Relaxed structures: Sr3Pd on amorphous Al2O3

The learned potential PET-MAD made the oxide and the electrode by melting and quenching. DFT then relaxed the atoms toward forces of 0.1 eV/Å.

A periodic stack of oxide and electrode (Al58O87Pd7Sr19), relaxed in r2SCAN:
171
Lattice="10.5 0 0 0 10.5 0 0 0 25.7471" pbc="T T T"
Al 2.758 5.952 0.165
O 6.191 3.351 0.368
O 8.952 4.289 0.392
O 3.476 4.181 0.517
Al 0.371 0.512 0.568
O 3.982 1.313 0.634
Al 5.729 1.68 0.613
O 6.203 5.813 0.596
O 1.7 9.825 0.845
Al 3.527 10.065 0.816
Al 2.802 2.614 0.887
O 1.041 5.961 0.996
Al 1.027 7.885 1.073
Al 5.627 7.466 1.177
Al 7.322 4.574 1.264
O 3.912 6.794 1.436
O 9.693 8.089 1.365
Al 10.104 5.108 1.517
O 4.938 9.314 1.617
O 10.221 1.111 2.111
O 6.196 1.2 2.253
O 8.68 5.901 2.333
O 2.397 2.421 2.603
O 0.226 4.006 2.742
O 6.543 7.544 2.738
O 1.806 7.897 2.74
O 8.048 9.666 2.749
Al 6.249 9.921 2.742
Al 8.414 7.832 2.773
O 7.27 3.927 2.945
Al 0.651 2.311 3.055
Al 3.215 6.765 3.08
Al 6.534 2.416 3.511
O 2.708 5.141 3.454
Al 9.252 0.386 3.552
Al 3.225 3.495 3.832
Al 8.146 5.3 4.016
Al 0.835 8.206 4.164
O 7.894 1.483 4.285
O 4.85 2.762 4.309
Al 0.822 4.851 4.278
O 5.749 9.482 4.349
O 10.127 9.492 4.353
O 0.164 1.534 4.535
O 8.484 7.208 4.462
O 4.151 7.351 4.533
Al 6.024 7.475 4.542
O 0.823 6.537 4.821
O 9.573 4.651 4.936
O 1.82 3.487 5.007
O 6.586 5.647 4.969
O 1.666 8.677 5.632
Al 1.162 2.031 5.987
Al 3.293 8.074 5.978
Al 7.863 1.578 6.091
Al 4.798 2.357 6.131
Al 5.767 9.785 6.076
O 6.667 8.18 6.226
Al 10.332 9.823 6.18
O 6.093 1.059 6.342
Al 8.289 7.376 6.255
O 3.144 1.815 6.528
Al 6.728 4.699 6.549
O 7.934 3.305 6.565
Al 0.908 6.999 6.61
O 8.938 0.339 6.658
Al 9.564 4.343 6.732
O 4.108 9.477 6.696
O 9.875 8.122 6.796
O 1.109 0.391 6.866
O 5.196 3.888 6.882
O 0.174 2.961 7.126
O 8.116 5.791 7.127
O 2.663 6.914 7.157
O 0.268 5.57 7.427
Al 2.836 0.319 7.622
Sr 2.667 4.433 7.898
Sr 10.107 1.242 8.895
Sr 3.923 7.894 9.401
Sr 9.611 6.485 9.463
Pd 2.944 0.196 10.002
Sr 5.458 1.782 10.2
Pd 4.232 4.763 10.579
Sr 2.09 2.75 11.782
Sr 6.929 4.918 12.133
Sr 1.14 9.411 12.308
Pd 3.859 0.256 12.574
Sr 6.626 9.17 12.697
Sr 3.417 6.16 13.046
Sr 9.104 1.688 13.835
Sr 10.171 5.717 13.906
Pd 1.749 1.034 14.475
Sr 5.012 2.411 14.626
Pd 1.947 3.735 14.612
Pd 7.831 4.081 15.121
Pd 7.093 10.152 15.473
Sr 3.662 9.545 15.947
Sr 6.997 6.821 16.239
Sr 10.39 9.168 16.282
Sr 2.863 5.738 16.718
Sr 0.104 3.382 16.963
O 3.601 7.771 17.919
O 1.844 9.847 17.916
Sr 7.527 1.08 18.109
Al 0.458 6.5 18.709
O 6.438 6.916 18.732
O 1.513 5.017 18.842
O 0.286 1.922 18.91
O 9.712 9.81 18.888
Al 0.753 0.229 18.995
Al 4.755 7.187 19.09
Al 2.606 8.782 19.121
O 4.278 5.355 19.339
O 6.087 2.7 19.409
O 9.373 6.863 19.676
Al 5.586 4.282 19.952
Al 7.601 6.666 20.008
O 1.606 7.503 19.967
Al 2.711 4.651 20.075
Al 9.382 8.622 20.111
O 4.213 8.603 20.162
O 1.728 10.257 20.449
Al 0.435 2.715 20.474
O 2.231 2.995 20.609
O 7.205 0.564 20.843
O 7.704 8.285 20.825
O 6.841 5.279 20.89
Al 5.924 1.875 20.973
O 10.31 4.226 21.013
O 4.663 3.541 21.378
O 4.434 0.871 21.507
O 10.101 1.423 21.506
Al 2.085 7.11 21.628
O 10.078 9.142 21.627
O 2.933 5.562 21.66
Al 4.23 9.524 21.674
Al 7.194 9.597 21.848
Al 3.255 2.218 21.86
Al 0.802 0.038 21.981
O 7.174 2.734 22.02
Al 8.449 1.502 22.135
Al 7.094 4.441 22.483
Al 10.327 5.069 22.484
O 0.573 6.71 22.539
O 3.027 8.398 22.491
O 1.867 1.318 22.735
O 5.694 9.274 22.761
Al 4.021 4.749 22.922
Al 10.275 8.228 23.131
O 8.132 10.453 23.088
O 8.655 4.881 23.215
O 3.166 3.25 23.401
O 5.744 4.608 23.594
O 0.966 9.507 23.597
O 0.438 3.965 23.843
Al 1.604 2.606 23.941
O 8.809 2.182 24.02
Al 2.492 8.789 24.158
O 9.128 7.795 24.279
Al 9.27 3.783 24.492
O 3.805 5.757 24.456
Al 5.73 9.477 24.574
Al 8.157 0.722 24.67
O 3.958 9.51 24.887
O 6.43 0.59 25.127
Al 5.131 4.721 25.344
O 2.015 7.581 25.322
O 1.372 1.986 25.643
O 9.306 10.33 25.642
O 6.767 8.443 25.668
Al 8.645 8.582 25.699

A periodic stack of oxide and electrode (Al58O87Pd7Sr19), relaxed in r2SCAN:
171
Lattice="10.5 0 0 0 10.5 0 0 0 26.3669" pbc="T T T"
O 0.146 7.585 0.084
O 5.053 2.597 0.192
O 4.396 5.442 0.294
Al 6.264 8.804 0.313
O 7.267 4.304 0.386
O 6.138 10.479 0.4
Al 1.062 3.538 0.625
O 0.766 1.786 0.72
O 7.963 8.328 0.671
Al 5.601 4.222 0.776
Al 2.829 5.396 1.129
Al 6.016 1.443 1.234
O 4.987 7.99 1.194
O 0.763 9.769 1.264
Al 8.386 3.596 1.478
O 10.137 4.145 1.483
O 2.557 3.728 1.712
O 7.732 1.888 1.769
Al 0.687 8.056 1.861
O 1.978 6.701 1.956
Al 0.946 0.746 2.219
Al 8.097 7.883 2.377
O 5.448 4.209 2.544
O 9.657 7.096 2.467
O 4.917 1.515 2.639
Al 3.451 2.672 2.839
Al 9.939 5.359 2.844
O 2.535 1.022 2.928
Al 5.036 7.683 2.911
Al 8.403 0.746 2.991
O 8.317 4.619 2.992
O 6.705 6.934 3.017
O 10.122 1.006 3.342
O 8.008 9.433 3.279
Al 6.68 5.137 3.387
Al 4.061 0.232 3.548
O 3.99 6.44 3.645
O 1.218 8.313 3.701
Al 2.125 6.724 3.772
O 4.726 9.126 3.964
O 0.707 5.519 4.064
O 3.031 3.228 4.494
O 7.954 1.403 4.557
O 6.758 5.044 5.134
Al 8.076 9.123 5.095
O 4.251 0.934 5.154
Al 0.667 8.913 5.309
Al 9.613 1.167 5.364
O 9.657 9.845 5.405
Al 4.133 6.08 5.453
O 2.435 6.484 5.559
O 0.161 2.518 5.76
Al 4.275 2.674 5.76
Al 1.791 3.129 5.826
O 8.086 7.583 5.825
Al 0.682 5.904 5.883
Al 5.156 9.054 5.888
O 6.699 9.949 5.883
O 1.792 10.015 5.973
Al 7.105 1.19 6.106
O 4.434 4.497 6.234
O 9.511 5.183 6.202
Al 7.934 5.924 6.161
O 5.017 7.357 6.173
O 5.97 2.516 6.428
O 0.399 7.575 6.442
Al 3.12 0.421 6.498
Al 6.123 4.281 6.643
O 2.898 2.157 6.856
O 1.307 4.492 6.85
O 8.622 1.258 6.962
Al 10.047 3.723 7.186
O 4.202 9.764 7.187
O 7.167 5.229 7.636
Sr 2.645 8.011 7.824
Sr 9.284 7.943 8.261
Sr 9.515 1.163 9.238
Sr 1.583 4.44 9.622
Sr 7.759 4.745 10.029
Pd 0.846 8.874 10.066
Pd 10.261 6.451 10.872
Sr 2.706 0.35 11.22
Sr 5.953 8.17 11.405
Sr 9.606 9.327 12.421
Sr 2.26 7.053 12.646
Pd 8.193 6.595 12.659
Sr 9.867 4.186 13.318
Pd 4.136 9.493 13.464
Sr 6.5 0.918 13.934
Pd 1.526 9.373 14.303
Pd 6.635 8.278 14.355
Sr 6.121 5.295 14.521
Sr 2.232 1.66 14.837
Sr 9.489 7.894 15.711
Sr 3.936 8.64 16.239
Pd 6.946 9.875 16.491
Sr 9.121 1.203 17.613
Sr 5.207 2.094 17.674
Sr 0.906 4.541 18.001
Sr 6.807 7.41 18.491
Al 7.709 4.116 19.075
O 4.361 8.04 19.18
O 5.489 0.288 19.364
O 9.36 3.359 19.359
O 2.755 5.38 19.464
O 1.575 7.899 19.616
Al 10.258 7.268 19.726
O 6.478 2.877 19.846
Al 3.086 7.022 19.838
O 2.821 10.447 19.941
O 7.358 5.628 20.039
O 9.962 9.046 19.986
Al 4.421 9.614 20.011
O 8.239 0.732 20.105
O 1.598 3.088 20.1
Al 1.251 9.584 20.156
O 0.398 0.857 20.318
Al 6.628 1.157 20.304
Al 10.439 2.649 20.519
Al 2.473 1.566 20.642
O 3.923 2.612 20.65
Al 3.029 4.213 20.742
Al 9.449 10.407 20.916
O 4.87 4.922 21.195
Al 5.455 3.211 21.38
Al 6.532 5.514 21.562
O 10.375 6.848 21.601
O 3.074 7.141 21.671
O 4.956 9.21 21.652
O 6.031 1.35 21.996
O 1.351 9.275 21.951
O 10.251 2.953 22.244
O 7.229 3.939 22.183
Al 1.424 7.542 22.216
O 2.077 1.33 22.366
O 2.387 4.195 22.466
O 6.268 7.017 22.556
Al 4.454 7.595 22.705
O 9.619 10.493 22.661
Al 8.748 3.504 23.048
Al 0.928 0.102 23.122
Al 5.342 10.253 23.071
Al 1.474 2.75 23.318
O 5.075 3.469 23.283
Al 9.813 6.439 23.287
Al 6.233 2.231 23.607
O 7.059 9.736 23.605
Al 3.673 4.435 23.681
O 9.262 4.937 23.818
O 0.992 6.847 23.817
Al 7.106 7.944 23.827
O 7.969 2.038 23.935
O 4.18 9.008 23.902
Al 8.528 0.314 24.017
O 4.125 6.155 24.002
O 8.803 7.668 24.229
O 5.09 1.054 24.293
O 0.6 1.53 24.361
O 1.296 9.606 24.585
O 2.847 3.101 24.688
Al 2.947 9.359 25.135
O 6.07 7.715 25.253
Al 3.892 1.802 25.388
Al 1.376 6.766 25.515
O 9.394 10.222 25.462
Al 4.516 6.897 25.634
Al 0.755 0.435 25.821
O 2.893 7.688 25.812
Al 9.284 8.479 25.813
O 2.921 0.439 25.926
O 1.619 5.123 26.177

A periodic stack of oxide and electrode (Al58O87Pd7Sr19), relaxed in r2SCAN:
171
Lattice="10.5 0 0 0 10.5 0 0 0 26.2835" pbc="T T T"
O 5.988 7.456 0.134
Al 2.312 5.484 0.308
O 5.38 10.395 0.358
Al 9.532 5.349 0.458
Al 4.752 8.745 0.452
Al 10.171 9.706 0.487
Al 6.506 3.14 0.571
O 8.913 3.647 0.644
O 1.554 9.639 0.653
O 10.211 0.94 0.847
Al 7.095 10.489 0.793
O 7.447 1.689 0.855
O 2.514 7.124 1.008
O 0.658 5.157 1.051
O 8.483 6.541 1.147
Al 1.577 0.828 1.282
Al 6.759 6.335 1.334
O 6.017 4.702 1.454
Al 9.211 2.154 1.714
O 3.37 1.194 1.792
O 2.855 4.446 1.781
O 9.887 8.668 1.859
O 4.351 8.772 2.204
O 7.16 9.512 2.324
Al 4.468 4.634 2.394
O 0.524 2.655 2.557
Al 1.253 4.253 2.553
Al 3.111 7.536 2.613
Al 8.374 8.117 2.622
O 0.995 0.112 3.017
O 6.926 7.017 2.974
O 4.31 6.262 3.132
O 8.392 2.002 3.232
Al 0.389 9 3.273
Al 5.616 9.531 3.276
Al 4 1.693 3.363
O 4.752 3.361 3.572
O 5.538 0.758 3.732
O 1.794 7.962 3.717
Al 0.935 1.562 3.985
O 9.37 8.429 4.149
Al 5.647 6.854 4.208
O 1.262 4.711 4.282
Al 7.245 1.416 4.356
O 2.636 1.807 4.431
O 5.502 8.518 4.701
Al 5.331 3.796 5.241
O 6.065 5.435 5.161
O 7.903 0.318 5.535
O 0.079 1.475 5.459
O 6.692 2.706 5.512
Al 0.027 4.974 5.627
Al 1.813 7.655 5.57
Al 2.577 4.821 5.792
O 3.045 6.473 5.769
O 0.168 6.765 5.835
Al 9.335 7.95 5.843
O 8.85 4.521 6.002
O 3.924 3.798 6.26
O 7.8 7.254 6.287
O 1.588 9.215 6.264
Al 7.406 5.6 6.358
Al 9.45 0.6 6.489
Al 7.838 3.171 6.836
O 1.195 4.342 6.803
Sr 6.539 9.32 6.826
Sr 2.229 1.652 6.86
O 9.497 9.297 6.943
O 8.701 1.898 7.622
O 6.848 4.45 7.573
Al 0.683 9.309 7.835
O 0.306 0.599 7.987
Sr 4.739 4.703 8.941
Al 9.893 1.704 9.1
Sr 0.486 5.195 9.073
Pd 1.796 7.779 9.33
Sr 4.251 8.771 10.596
Pd 2.611 5.871 11.042
Sr 0.431 8.492 11.737
Sr 1.713 2.708 11.789
Sr 6.156 1.863 12.391
Sr 8.118 5.568 12.604
Pd 0.731 5.25 12.95
Sr 4.007 5.775 13.655
Pd 6.655 3.864 14.62
Sr 3.259 10.379 14.57
Sr 9.454 2.517 14.956
Sr 7.099 9.178 15.158
Pd 1.482 4.09 15.384
Pd 6.122 1.332 15.452
Sr 0.325 6.829 15.466
Sr 4.121 3.266 16.476
Sr 7.419 5.483 17.139
O 9.484 6.493 17.402
Pd 4.561 0.122 17.494
Sr 3.632 7.895 17.834
Al 1.269 3.928 17.897
Sr 1.266 0.511 18.069
Sr 6.734 1.469 18.712
O 0.279 2.72 18.743
Al 10.359 6.884 18.801
O 4.862 3.68 18.881
O 0.984 8.25 18.856
O 1.095 5.468 19.087
O 9.385 0.407 19.326
Al 3.465 2.528 19.573
O 6.903 5.658 19.722
Al 9.684 2.076 19.892
O 8.266 3.117 19.886
O 8.993 7.775 19.922
O 2.526 1.016 20.059
Al 5.287 4.853 20.073
Al 4 0.035 20.245
O 3.268 8.725 20.276
Al 2.369 5.45 20.362
O 4.102 6.17 20.361
Al 9.304 9.514 20.382
Al 1.568 8.364 20.494
O 4.851 1.699 20.7
Al 7.567 7.036 20.691
O 2.849 3.774 20.86
Al 7.713 4.408 20.866
O 1.6 6.769 21.298
Al 4.404 7.816 21.344
O 6.217 7.968 21.319
O 0.361 9.357 21.313
O 6.112 3.945 21.438
O 8.028 9.983 21.517
O 9.844 1.875 21.684
O 8.239 5.803 21.872
O 4.637 9.884 21.944
Al 5.627 2.354 22.145
Al 6.404 9.693 22.26
Al 2.964 3.537 22.626
Al 8.602 0.956 22.741
O 6.806 1.179 22.761
O 0.066 4.779 22.821
Al 0.024 3.001 22.912
O 2.753 5.212 23.002
Al 1.239 6.179 23.012
O 3.716 7.709 22.982
O 10.394 7.392 23.132
Al 0.351 9.166 23.089
O 1.706 2.427 23.271
O 4.526 3.138 23.363
Al 9.155 6.095 23.4
O 9.394 10.064 23.628
O 1.84 9.869 23.689
Al 4.054 9.401 23.754
O 5.942 8.972 23.909
O 9.2 2.407 23.981
O 5.392 5.907 24.145
Al 3.604 6.306 24.165
O 8.019 7.347 24.207
Al 2.237 1.002 24.296
O 3.954 0.583 24.474
Al 6.297 7.347 24.573
O 1.864 6.672 24.825
Al 8.871 8.779 24.765
Al 5.049 4.087 24.856
O 9.262 5.177 24.974
Al 8.559 3.544 25.125
O 6.837 3.805 25.202
O 0.007 8.533 25.422
O 3.632 8.543 25.399
O 3.622 5.001 25.52
Al 1.847 8.234 25.867
O 2.191 1.538 25.968
O 4.898 2.751 26.24
O 8.329 9.663 26.157
Al 4.032 1.214 26.276
